Relaxed structures from a DFT study of these cases:
- the reaction MoCl5 → MoCl4* + Cl* at a full inhibitor layer of aniline (bound by aniline + OH* → C6H6N* + H2O; 2.7 per nm²), less one molecule per cell, on amorphous TiO2 with 4.1 OH per nm²
- the reaction O-H* + MoCl5 → O-MoCl4* + HCl at a full inhibitor layer of aniline (bound by aniline + OH* → C6H6N* + H2O; 2.7 per nm²), less one molecule per cell, on amorphous TiO2 with 4.1 OH per nm²
- MoCl5 adsorbed on a full inhibitor layer of aniline (bound by aniline + OH* → C6H6N* + H2O; 2.7 per nm²), less one molecule per cell, on amorphous TiO2 with 4.1 OH per nm²
- the reaction O-H* + MoCl5 → O-MoCl4* + HCl at a full inhibitor layer of aniline (bound by aniline + OH* → C6H6N* + H2O; 2.7 per nm²) on amorphous TiO2 with 4.1 OH per nm²
- the reaction [C6H6N]* + MoCl5 → Cl* + [C6H6N]MoCl4 at a full inhibitor layer of aniline (bound by aniline + OH* → C6H6N* + H2O; 2.7 per nm²), less one molecule per cell, on amorphous TiO2 with 4.1 OH per nm²
- the reaction [C6H6N]* + MoCl5 → Cl* + [C6H6N]MoCl4 at a full inhibitor layer of aniline (bound by aniline + OH* → C6H6N* + H2O; 2.7 per nm²) on amorphous TiO2 with 4.1 OH per nm²
- the reaction MoCl5 → MoCl4* + Cl* at a full inhibitor layer of aniline (bound by aniline + OH* → C6H6N* + H2O; 2.7 per nm²) on amorphous TiO2 with 4.1 OH per nm²
- MoCl5 adsorbed on a full inhibitor layer of aniline (bound by aniline + OH* → C6H6N* + H2O; 2.7 per nm²) on amorphous TiO2 with 4.1 OH per nm²

They can include metastable forms and reference structures, such as a clean host or a free molecule. Learned potentials proposed many of the starting structures, and made any amorphous part.

A slab (C24Cl5H26MoN4O71Ti36, net moment 1 μB), relaxed in r2SCAN+rVV10 with the first 47 atoms held:
167
Lattice="13 0 0 -6.5 11.2583 0 0 0 30" pbc="T T F"
O 7.145 3.862 6
O -3.152 5.491 6.403
O 4.19 3.112 6.476
O 3.922 0.177 6.751
Ti 8.773 4.061 6.781
O -2.293 8.465 6.923
O 9.6 2.466 7.042
Ti 5.65 3.967 7.07
Ti -2.344 6.75 7.475
Ti 3.905 1.723 7.724
O 5.365 5.664 7.66
Ti -2.189 10.043 7.885
O -0.652 6.258 7.987
Ti 9.406 1.253 8.396
O 8.118 4.448 8.43
O 4.618 8.38 8.356
O 4.009 11.092 8.418
O 5.609 2.754 8.466
O 7.615 0.843 8.588
O 2.293 1.978 8.579
O -0.467 9.516 8.633
O -3.709 9.711 8.83
Ti 5.281 6.845 9.042
O 4.681 0.531 9.054
O -3.212 6.684 9.059
O 7.301 7.459 9.077
O 1.489 4.777 9.332
O 6.505 10.214 9.357
Ti 4.756 9.804 9.48
Ti 6.247 1.338 9.596
Ti 8.244 5.801 9.605
Ti 0.101 5.889 9.558
Ti -5.105 9.102 9.731
O 9.809 2.031 9.945
O 3.756 6.204 9.909
Ti 1.299 1.832 10.098
Ti 0.307 9.35 10.187
O 2.165 9.78 10.227
O -0.526 1.768 10.281
O 6.402 5.481 10.282
O 0.693 7.411 10.531
Ti 2.87 4.807 10.566
O -1.097 5.112 10.661
O 4.293 3.589 10.766
O 5.373 8.192 10.752
O -0.17 11.157 10.923
O 1.778 0.325 10.963
O 6.797 2.575 11.114
Ti 10.987 1.417 11.198
O 8.917 5.065 11.168
O 1.794 3.086 11.341
O -1.339 8.958 11.329
O 4.393 10.731 11.254
Ti 5.808 4.236 11.424
O -4.379 8.693 11.406
Ti -2.441 4.943 11.85
Ti 2.672 10.16 11.964
O 1.92 5.527 12.088
O 8.815 0.75 12.195
O 10.659 3.04 12.162
O 4.625 5.592 12.287
Ti 1.521 7.313 12.286
O 3.125 8.144 12.302
Ti -2.842 8.562 12.305
Ti 5.057 7.51 12.355
O -2.374 6.755 12.549
O 0.952 9.363 12.45
Ti 2.19 0.084 12.725
Ti -0.71 10.429 12.665
O -2.669 10.551 12.746
Ti 7.515 1.887 12.758
O 6.791 6.931 12.958
O 11.948 1.187 13.1
Ti 1.784 3.376 13.219
O 6.187 3.912 13.348
O 5.512 8.958 13.44
O 6.316 0.748 13.493
O -5.537 10.31 13.536
O 2.164 1.647 13.576
O -2.22 4.728 13.814
Ti -1.569 2.937 13.907
O 0.54 6.925 13.901
Ti 5.493 10.794 13.925
O 0.172 3.601 13.979
H 0.218 6.011 13.96
O -3.751 8.165 14.032
Ti 7.322 8.299 13.976
O 3.547 10.456 13.968
Ti 4.637 4.997 14.081
O -1.031 9.293 14.15
O 8.268 2.716 14.218
O 3.126 4.057 14.247
Ti -2.897 6.438 14.421
O 4.177 6.763 14.467
H 7.267 0.443 14.972
Ti 7.351 4.298 14.97
O 8.551 5.599 14.96
O 10.579 2.274 15.352
Ti -0.286 8.242 15.358
O -1.596 6.868 15.534
O 1.461 8.885 15.462
O 8.024 0.358 15.587
O 5.786 5.151 15.557
O 6.74 7.892 15.63
Ti 2.853 9.997 15.603
N 6.036 10.93 15.738
H 0.529 2.156 15.843
H 2.335 6.213 15.926
Ti 5.053 7.251 16
H 5.69 10.041 16.121
Ti 8.989 1.901 16.225
O 4.192 8.854 16.151
H 0.101 5.289 16.423
C 0.625 0.111 16.499
C 1.057 1.44 16.458
O 7.673 3.312 16.541
H 10.98 0.49 16.771
C 2.059 5.975 16.946
N 10.025 0.226 17.022
N -0.729 9.034 17.142
C 2.156 1.842 17.205
H 2.488 2.873 17.153
C 0.807 5.466 17.227
H -0.353 9.982 17.195
C -5.212 10.463 17.341
H 7.452 9.433 17.39
N 4.271 6.556 17.71
H -2.021 6.761 17.711
C 2.827 0.933 18.018
C 3.014 6.142 17.984
H 1.73 9.759 18.001
Cl 9.994 3.331 18.052
C -4.122 10.876 18.09
Cl 7.576 6.054 18.205
C 3.57 10.858 18.288
C -1.198 8.651 18.363
Cl 7.47 1.284 18.483
Mo 7.512 3.704 18.539
C 0.439 5.15 18.538
H 4.891 6.525 18.516
H 3.687 1.253 18.595
C -1.863 7.413 18.557
Cl 5.24 3.715 18.654
H -0.538 4.731 18.742
C 2.581 9.939 18.654
H -3.62 10.162 18.732
H 11.917 0.529 18.871
C 4.647 11.075 19.149
C 2.623 5.818 19.309
H -0.529 10.458 19.347
C -1.039 9.509 19.481
C 1.358 5.343 19.574
C -2.356 7.074 19.806
H -2.889 6.138 19.925
C 2.664 9.253 19.855
H 3.348 5.941 20.106
H 1.883 8.552 20.12
C 4.729 10.381 20.348
H 1.078 5.099 20.591
Cl 8.14 3.816 20.728
C -1.525 9.146 20.717
C 3.742 9.47 20.707
C -2.191 7.926 20.891
H 5.571 10.558 21.007
H 3.808 8.937 21.648
H -1.391 9.815 21.559
H -2.581 7.652 21.863

A slab (C24Cl5H26MoN4O71Ti36, net moment 1 μB), relaxed in r2SCAN+rVV10 with the first 47 atoms held:
167
Lattice="13 0 0 -6.5 11.2583 0 0 0 30" pbc="T T F"
O 7.145 3.862 6
O -3.152 5.491 6.403
O 4.19 3.112 6.476
O 3.922 0.177 6.751
Ti 8.773 4.061 6.781
O -2.293 8.465 6.923
O 9.6 2.466 7.042
Ti 5.65 3.967 7.07
Ti -2.344 6.75 7.475
Ti 3.905 1.723 7.724
O 5.365 5.664 7.66
Ti -2.189 10.043 7.885
O -0.652 6.258 7.987
Ti 9.406 1.253 8.396
O 8.118 4.448 8.43
O 4.618 8.38 8.356
O 4.009 11.092 8.418
O 5.609 2.754 8.466
O 7.615 0.843 8.588
O 2.293 1.978 8.579
O -0.467 9.516 8.633
O -3.709 9.711 8.83
Ti 5.281 6.845 9.042
O 4.681 0.531 9.054
O -3.212 6.684 9.059
O 7.301 7.459 9.077
O 1.489 4.777 9.332
O 6.505 10.214 9.357
Ti 4.756 9.804 9.48
Ti 6.247 1.338 9.596
Ti 8.244 5.801 9.605
Ti 0.101 5.889 9.558
Ti -5.105 9.102 9.731
O 9.809 2.031 9.945
O 3.756 6.204 9.909
Ti 1.299 1.832 10.098
Ti 0.307 9.35 10.187
O 2.165 9.78 10.227
O -0.526 1.768 10.281
O 6.402 5.481 10.282
O 0.693 7.411 10.531
Ti 2.87 4.807 10.566
O -1.097 5.112 10.661
O 4.293 3.589 10.766
O 5.373 8.192 10.752
O -0.17 11.157 10.923
O 1.778 0.325 10.963
O 6.793 2.592 11.051
Ti 10.987 1.409 11.193
O 8.909 5.039 11.154
O 4.389 10.718 11.254
O 1.808 3.075 11.353
Ti 5.805 4.267 11.449
O -4.431 8.696 11.422
O -1.342 8.96 11.365
Ti -2.449 4.934 11.834
Ti 2.674 10.14 11.961
O 10.709 3.049 12.142
O 1.948 5.522 12.095
O 8.792 0.718 12.169
Ti 1.524 7.306 12.29
Ti -2.882 8.547 12.291
O 4.672 5.604 12.378
Ti 5.082 7.519 12.359
O 3.143 8.124 12.374
O -2.419 6.746 12.529
O 0.961 9.349 12.453
Ti 2.183 0.096 12.732
Ti 7.467 1.87 12.654
Ti -0.733 10.389 12.696
O -2.708 10.519 12.763
O 6.809 6.944 12.958
O 11.888 1.178 13.087
Ti 1.876 3.387 13.221
O 6.366 3.914 13.297
O 6.246 0.807 13.418
O 5.52 8.984 13.43
O 2.211 1.647 13.609
O -5.543 10.34 13.597
O -2.233 4.72 13.802
Ti -1.474 2.979 13.88
O 0.238 3.629 13.939
O 0.511 6.931 13.867
H 0.269 5.998 13.99
O -3.731 8.186 14.034
Ti 7.328 8.32 13.965
Ti 5.509 10.817 13.963
O 8.41 2.618 14.11
O 3.565 10.478 14.052
O 3.243 4.079 14.197
Ti 4.785 4.997 14.199
O -0.963 9.427 14.248
Ti -2.919 6.428 14.411
H 7.17 0.332 14.784
O 4.455 6.691 14.792
Ti 7.51 4.156 15.023
O 8.535 5.624 15.014
O 7.915 0.292 15.419
O 10.777 2.346 15.417
Ti -0.28 8.212 15.401
O -1.607 6.859 15.498
O 1.504 8.791 15.521
O 6.755 8.007 15.615
Ti 2.77 10.013 15.643
N 12.488 0.121 15.709
O 5.892 4.599 15.672
H -4.572 10.214 15.735
Ti 9.029 1.847 15.806
H 11.874 0.928 15.869
Ti 5.112 7.544 16.327
O 4.121 8.985 16.445
O 8.155 3.181 16.52
C -4.905 10.597 16.687
C -6.155 11.219 16.799
N 9.62 0.26 17.122
H 1.86 2.092 17.125
C 1.855 3.17 17.22
H -0.289 3.336 17.233
H 5.027 5.252 17.23
N -0.621 8.721 17.239
H 3.996 3.321 17.275
C 0.653 3.871 17.273
C 3.052 3.852 17.296
H 10.599 0.137 17.363
C 0.649 5.262 17.373
C 3.058 5.254 17.4
H -0.293 5.795 17.429
C 1.844 5.96 17.419
H -3.043 7.541 17.353
H 6.938 0.655 17.476
N 4.297 5.928 17.491
H 1.857 7.039 17.498
H 0.129 9.334 17.558
H -3.088 10.049 17.661
C -4.059 10.512 17.782
C -0.012 0.502 18.046
H 12.066 1.067 18.146
C 8.87 0.207 18.341
C -2.493 7.533 18.284
C 7.489 0.446 18.382
Cl 6.346 7.454 18.437
C -1.235 8.15 18.355
C -4.444 11.011 19.023
C 0.825 0.384 19.146
Cl 5.91 4.173 19.28
H 8.977 6.472 19.331
C -3.048 6.939 19.408
H 4.105 10.977 19.514
C 3.043 11.199 19.537
C 6.817 0.437 19.598
H 5.752 0.636 19.61
Mo 4.49 5.997 19.612
Cl 3.273 7.964 19.565
C -0.574 8.18 19.596
H 0.397 8.659 19.665
H -3.786 10.914 19.878
H 0.519 0.809 20.094
C -2.377 6.959 20.627
C -1.141 7.591 20.714
C 2.359 11.185 20.743
C 7.493 0.181 20.783
Cl 2.956 4.854 20.805
Cl 5.703 6.654 21.423
H -2.821 6.496 21.499
H 6.962 0.176 21.726
H -0.607 7.619 21.656
H 2.902 10.966 21.655

A slab (C24Cl5H26MoN4O71Ti36, net moment 1 μB), relaxed in r2SCAN+rVV10 with the first 47 atoms held:
167
Lattice="13 0 0 -6.5 11.2583 0 0 0 30" pbc="T T F"
O 7.145 3.862 6
O -3.152 5.491 6.403
O 4.19 3.112 6.476
O 3.922 0.177 6.751
Ti 8.773 4.061 6.781
O -2.293 8.465 6.923
O 9.6 2.466 7.042
Ti 5.65 3.967 7.07
Ti -2.344 6.75 7.475
Ti 3.905 1.723 7.724
O 5.365 5.664 7.66
Ti -2.189 10.043 7.885
O -0.652 6.258 7.987
Ti 9.406 1.253 8.396
O 8.118 4.448 8.43
O 4.618 8.38 8.356
O 4.009 11.092 8.418
O 5.609 2.754 8.466
O 7.615 0.843 8.588
O 2.293 1.978 8.579
O -0.467 9.516 8.633
O -3.709 9.711 8.83
Ti 5.281 6.845 9.042
O 4.681 0.531 9.054
O -3.212 6.684 9.059
O 7.301 7.459 9.077
O 1.489 4.777 9.332
O 6.505 10.214 9.357
Ti 4.756 9.804 9.48
Ti 6.247 1.338 9.596
Ti 8.244 5.801 9.605
Ti 0.101 5.889 9.558
Ti -5.105 9.102 9.731
O 9.809 2.031 9.945
O 3.756 6.204 9.909
Ti 1.299 1.832 10.098
Ti 0.307 9.35 10.187
O 2.165 9.78 10.227
O -0.526 1.768 10.281
O 6.402 5.481 10.282
O 0.693 7.411 10.531
Ti 2.87 4.807 10.566
O -1.097 5.112 10.661
O 4.293 3.589 10.766
O 5.373 8.192 10.752
O -0.17 11.157 10.923
O 1.778 0.325 10.963
O 6.796 2.574 11.112
Ti 10.987 1.418 11.198
O 8.917 5.066 11.169
O 1.795 3.086 11.342
O -1.341 8.959 11.325
O 4.392 10.731 11.255
Ti 5.808 4.236 11.425
O -4.373 8.698 11.405
Ti -2.441 4.944 11.851
Ti 2.672 10.164 11.965
O 1.92 5.528 12.087
O 8.811 0.753 12.192
O 10.659 3.041 12.161
O 4.625 5.591 12.286
Ti 1.522 7.312 12.284
O 3.124 8.145 12.3
Ti -2.839 8.564 12.309
Ti 5.056 7.509 12.356
O 0.95 9.365 12.452
O -2.375 6.756 12.55
Ti 2.186 0.08 12.724
Ti -0.71 10.433 12.658
O -2.667 10.556 12.748
Ti 7.513 1.891 12.759
O 6.789 6.93 12.961
O 11.948 1.187 13.098
Ti 1.783 3.37 13.22
O 6.188 3.909 13.346
O 5.506 8.956 13.444
O 6.314 0.746 13.493
O -5.54 10.305 13.534
O 2.155 1.641 13.58
O -2.222 4.729 13.815
Ti -1.568 2.938 13.906
O 0.54 6.921 13.903
Ti 5.49 10.793 13.922
O 0.171 3.604 13.979
H 0.227 6.004 13.966
O -3.755 8.163 14.035
Ti 7.317 8.296 13.984
O 3.541 10.46 13.961
Ti 4.635 4.996 14.082
O -1.044 9.272 14.134
O 8.268 2.717 14.217
O 3.128 4.049 14.243
Ti -2.9 6.438 14.422
O 4.166 6.757 14.468
H 7.265 0.45 14.968
Ti 7.35 4.298 14.972
O 8.55 5.601 14.962
O 10.579 2.27 15.347
Ti -0.288 8.235 15.342
O -1.602 6.871 15.54
O 1.446 8.893 15.469
O 8.02 0.362 15.584
O 5.787 5.148 15.554
O 6.734 7.892 15.637
Ti 2.848 10.001 15.598
N 6.031 10.929 15.735
H 0.52 2.158 15.843
H 2.321 6.214 15.933
Ti 5.043 7.251 16.003
O 4.18 8.859 16.141
H 5.684 10.039 16.116
Ti 8.99 1.901 16.222
H 0.086 5.301 16.449
C 0.61 0.115 16.506
C 1.041 1.444 16.467
O 7.676 3.312 16.541
H 10.975 0.485 16.761
N 10.021 0.222 17.02
C 2.052 5.981 16.957
N -0.726 9.048 17.143
C 2.128 1.851 17.228
H 2.457 2.883 17.179
C 0.799 5.476 17.248
H -0.338 9.991 17.193
H 7.429 9.44 17.408
C -5.236 10.47 17.36
N 4.277 6.554 17.699
H -2.021 6.779 17.714
Cl 10.005 3.331 18.045
C 3.016 6.144 17.985
H 1.774 9.716 18.019
C 2.79 0.946 18.053
C -4.157 10.888 18.122
Cl 7.592 6.05 18.217
C 3.576 10.877 18.298
C -1.201 8.675 18.358
Cl 7.471 1.278 18.481
Mo 7.519 3.699 18.544
H 4.909 6.495 18.495
H 3.64 1.27 18.641
C 0.44 5.16 18.56
C -1.87 7.438 18.556
Cl 5.246 3.709 18.683
C 2.612 9.938 18.676
H -0.536 4.744 18.772
H -3.663 10.176 18.774
H 11.89 0.616 18.874
C 4.639 11.146 19.162
C 2.636 5.82 19.31
H -0.53 10.488 19.335
C -1.045 9.543 19.474
C 1.37 5.348 19.586
C -2.372 7.109 19.803
H -2.908 6.176 19.927
C 2.704 9.284 19.894
H 3.366 5.94 20.102
H 1.944 8.562 20.167
C 4.729 10.486 20.379
H 1.101 5.103 20.606
Cl 8.158 3.801 20.731
C -1.539 9.189 20.707
C 3.765 9.555 20.751
C -2.211 7.971 20.883
H 5.559 10.704 21.041
H -1.409 9.862 21.546
H 3.839 9.046 21.705
H -2.608 7.705 21.854

A slab (C24H26N4O71Ti36), relaxed in r2SCAN+rVV10 with the first 47 atoms held:
161
Lattice="13 0 0 -6.5 11.2583 0 0 0 30" pbc="T T F"
O 7.145 3.862 6
O -3.152 5.491 6.403
O 4.19 3.112 6.476
O 3.922 0.177 6.751
Ti 8.773 4.061 6.781
O -2.293 8.465 6.923
O 9.6 2.466 7.042
Ti 5.65 3.967 7.07
Ti -2.344 6.75 7.475
Ti 3.905 1.723 7.724
O 5.365 5.664 7.66
Ti -2.189 10.043 7.885
O -0.652 6.258 7.987
Ti 9.406 1.253 8.396
O 8.118 4.448 8.43
O 4.618 8.38 8.356
O 4.009 11.092 8.418
O 5.609 2.754 8.466
O 7.615 0.843 8.588
O 2.293 1.978 8.579
O -0.467 9.516 8.633
O -3.709 9.711 8.83
Ti 5.281 6.845 9.042
O 4.681 0.531 9.054
O -3.212 6.684 9.059
O 7.301 7.459 9.077
O 1.489 4.777 9.332
O 6.505 10.214 9.357
Ti 4.756 9.804 9.48
Ti 6.247 1.338 9.596
Ti 8.244 5.801 9.605
Ti 0.101 5.889 9.558
Ti -5.105 9.102 9.731
O 9.809 2.031 9.945
O 3.756 6.204 9.909
Ti 1.299 1.832 10.098
Ti 0.307 9.35 10.187
O 2.165 9.78 10.227
O -0.526 1.768 10.281
O 6.402 5.481 10.282
O 0.693 7.411 10.531
Ti 2.87 4.807 10.566
O -1.097 5.112 10.661
O 4.293 3.589 10.766
O 5.373 8.192 10.752
O -0.17 11.157 10.923
O 1.778 0.325 10.963
O 6.786 2.568 11.074
Ti 10.988 1.423 11.197
O 8.9 5.042 11.16
O 1.808 3.086 11.333
O -1.378 8.978 11.277
O 4.394 10.725 11.283
Ti 5.811 4.25 11.434
O -4.366 8.733 11.411
Ti -2.455 4.952 11.835
Ti 2.66 10.148 11.956
O 10.694 3.049 12.146
O 1.958 5.521 12.101
O 8.778 0.737 12.161
O 4.687 5.593 12.342
Ti 1.521 7.306 12.293
O 3.129 8.146 12.339
Ti -2.83 8.582 12.333
Ti 5.06 7.511 12.369
O 0.941 9.356 12.446
O -2.424 6.764 12.535
Ti -0.751 10.415 12.635
Ti 2.139 0.078 12.728
Ti 7.454 1.852 12.693
O -2.703 10.619 12.714
O 6.798 6.986 12.988
O 11.939 1.191 13.12
Ti 1.838 3.395 13.2
O 6.312 3.882 13.313
O 6.277 0.732 13.485
O 2.093 1.646 13.579
O 5.428 8.939 13.555
O -5.593 10.293 13.558
O -2.261 4.736 13.786
Ti -1.49 2.995 13.882
O 0.219 3.706 13.925
O 0.555 6.933 13.89
O -1.196 9.152 13.947
Ti 5.445 10.8 13.939
H 0.33 5.997 14.022
O 3.459 10.504 14.038
O 8.353 2.616 14.149
O -3.798 8.163 14.066
Ti 7.289 8.317 14.06
O 3.227 3.994 14.213
Ti 4.73 4.957 14.157
Ti -2.919 6.431 14.419
O 4.237 6.679 14.577
H 7.096 0.411 15.009
Ti 7.458 4.203 15.03
O 8.53 5.625 14.999
Ti -0.416 8.266 15.319
O 10.738 2.427 15.395
O -1.593 6.814 15.528
O 7.843 0.381 15.642
H 0.453 2.196 15.62
O 5.87 4.814 15.632
O 1.305 8.945 15.55
Ti 2.697 10.077 15.639
O 6.695 7.911 15.735
N 5.93 10.979 15.759
Ti 9.009 1.929 15.865
Ti 4.944 7.454 16.087
H 5.602 10.098 16.165
O 3.992 8.956 16.352
C 0.81 1.612 16.453
H -3.548 8.165 16.538
C 0.356 0.302 16.626
O 8.093 3.264 16.552
H 10.872 0.519 16.819
N 9.877 0.363 16.987
N -1.067 9.093 16.952
H 2.183 7.409 17.139
H 2.051 3.189 17.196
C 1.715 2.168 17.342
H -0.366 9.718 17.338
N 4.584 6.376 17.632
C -3.266 8.243 17.578
C -5.674 10.821 17.722
H 5.327 5.719 17.854
C 2.195 6.678 17.938
C -2.021 8.793 17.915
H 6.985 9.802 17.864
H 1.442 10.126 18.08
C 3.408 6.068 18.299
H 0.088 6.823 18.291
H 7.893 7.421 18.268
C 9.7 0.079 18.362
C 2.187 1.424 18.419
C 1.741 0.12 18.602
C 1.016 6.345 18.588
C -4.157 7.852 18.565
C 2.154 10.522 18.799
H 11.45 1.174 18.962
H 2.9 1.861 19.108
C 10.627 0.551 19.298
C 3.391 5.115 19.33
C -1.746 9.012 19.277
H -4.389 10.779 19.425
H 4.32 4.635 19.622
C 1.01 5.401 19.611
H -0.801 9.468 19.553
C -3.856 8.032 19.911
C 2.207 4.794 19.976
H 0.085 5.141 20.11
C 2.05 10.166 20.136
C -2.649 8.634 20.257
H 1.26 9.495 20.451
C 10.51 0.201 20.634
H 8.444 7.725 20.678
H 2.219 4.057 20.77
C 2.975 10.635 21.061
H 11.243 0.566 21.343
H -2.404 8.803 21.299
H 2.898 10.347 22.101

A slab (C24H26N4O71Ti36), relaxed in r2SCAN+rVV10 with the first 47 atoms held:
161
Lattice="13 0 0 -6.5 11.2583 0 0 0 30" pbc="T T F"
O 7.145 3.862 6
O -3.152 5.491 6.403
O 4.19 3.112 6.476
O 3.922 0.177 6.751
Ti 8.773 4.061 6.781
O -2.293 8.465 6.923
O 9.6 2.466 7.042
Ti 5.65 3.967 7.07
Ti -2.344 6.75 7.475
Ti 3.905 1.723 7.724
O 5.365 5.664 7.66
Ti -2.189 10.043 7.885
O -0.652 6.258 7.987
Ti 9.406 1.253 8.396
O 8.118 4.448 8.43
O 4.618 8.38 8.356
O 4.009 11.092 8.418
O 5.609 2.754 8.466
O 7.615 0.843 8.588
O 2.293 1.978 8.579
O -0.467 9.516 8.633
O -3.709 9.711 8.83
Ti 5.281 6.845 9.042
O 4.681 0.531 9.054
O -3.212 6.684 9.059
O 7.301 7.459 9.077
O 1.489 4.777 9.332
O 6.505 10.214 9.357
Ti 4.756 9.804 9.48
Ti 6.247 1.338 9.596
Ti 8.244 5.801 9.605
Ti 0.101 5.889 9.558
Ti -5.105 9.102 9.731
O 9.809 2.031 9.945
O 3.756 6.204 9.909
Ti 1.299 1.832 10.098
Ti 0.307 9.35 10.187
O 2.165 9.78 10.227
O -0.526 1.768 10.281
O 6.402 5.481 10.282
O 0.693 7.411 10.531
Ti 2.87 4.807 10.566
O -1.097 5.112 10.661
O 4.293 3.589 10.766
O 5.373 8.192 10.752
O -0.17 11.157 10.923
O 1.778 0.325 10.963
O 6.788 2.567 11.066
Ti 10.989 1.423 11.202
O 8.905 5.045 11.159
O 1.806 3.084 11.338
O -1.389 8.983 11.263
O 4.389 10.726 11.282
Ti 5.811 4.248 11.432
O -4.367 8.747 11.414
Ti -2.451 4.953 11.841
Ti 2.66 10.138 11.965
O 1.956 5.525 12.098
O 8.77 0.732 12.158
O 10.69 3.052 12.151
O 4.688 5.588 12.343
Ti 1.503 7.298 12.305
O 3.117 8.141 12.349
Ti -2.829 8.579 12.333
Ti 5.055 7.509 12.367
O 0.925 9.364 12.43
O -2.433 6.765 12.541
Ti -0.754 10.436 12.602
Ti 2.129 0.059 12.726
Ti 7.461 1.859 12.689
O -2.698 10.616 12.731
O 6.798 6.986 12.984
O 11.926 1.189 13.12
Ti 1.835 3.371 13.207
O 6.314 3.869 13.307
O 6.27 0.737 13.477
O 2.088 1.623 13.58
O 5.42 8.927 13.551
O -5.608 10.289 13.555
O -2.237 4.747 13.796
Ti -1.496 2.988 13.891
O 0.221 3.68 13.946
O 0.496 6.904 13.871
O -1.187 9.132 13.92
Ti 5.407 10.792 13.945
H 0.258 5.969 13.984
O 3.452 10.499 14.041
O 8.359 2.612 14.139
O -3.802 8.164 14.066
Ti 7.285 8.318 14.057
O 3.234 3.965 14.205
Ti 4.734 4.933 14.154
Ti -2.934 6.438 14.432
O 4.23 6.647 14.594
H 7.129 0.404 14.924
Ti 7.46 4.182 15.035
O 8.536 5.607 15.005
Ti -0.462 8.3 15.31
O 10.729 2.41 15.401
O 1.334 8.889 15.411
O 7.833 0.357 15.603
O 5.87 4.79 15.627
O -1.64 6.849 15.583
H 0.489 2.151 15.681
O 6.706 7.893 15.736
Ti 2.674 10.022 15.656
N 5.913 10.956 15.758
Ti 9.007 1.888 15.869
Ti 4.972 7.419 16.084
H 5.518 10.104 16.169
H 2.292 6.627 16.323
O 4.019 8.933 16.296
C 0.866 1.522 16.473
O 8.081 3.226 16.547
H -1.024 10.396 16.511
C 0.389 0.215 16.606
N -1.134 9.412 16.749
N 9.849 0.403 17.039
H 10.85 0.578 16.97
H 0.075 5.909 17.112
H 2.155 3.044 17.247
C 2.19 6.188 17.31
C 1.806 2.023 17.361
N 4.574 6.411 17.67
H 1.038 10.459 17.729
C -5.618 10.677 17.653
C 0.94 5.791 17.758
H 7.027 9.657 17.754
H -1.894 7.167 17.947
C 3.328 6.008 18.117
C -1.49 9.275 18.076
H 5.333 6.028 18.224
C 3.097 10.913 18.208
C 2.283 1.23 18.4
C 1.873 10.256 18.39
H 5.299 0.097 18.545
C -4.684 11.184 18.539
C -1.854 8.025 18.604
C -1.471 10.382 18.942
C 0.781 5.207 19.012
H 5.078 11.2 18.994
H 3.01 1.629 19.097
C 4.132 10.685 19.125
H -4.31 10.553 19.336
H -0.198 4.897 19.352
C 3.161 5.396 19.369
C 1.719 9.34 19.429
H 0.776 8.819 19.541
C 1.904 5.007 19.807
C -2.169 7.898 19.948
H 4.032 5.234 19.996
C 3.958 9.791 20.165
H -2.448 6.924 20.333
C 2.758 9.097 20.312
C -1.774 10.24 20.285
H 1.803 4.538 20.779
C -2.125 8.997 20.802
H 4.773 9.624 20.86
H -1.736 11.107 20.934
H 2.637 8.374 21.109
H -2.367 8.886 21.851
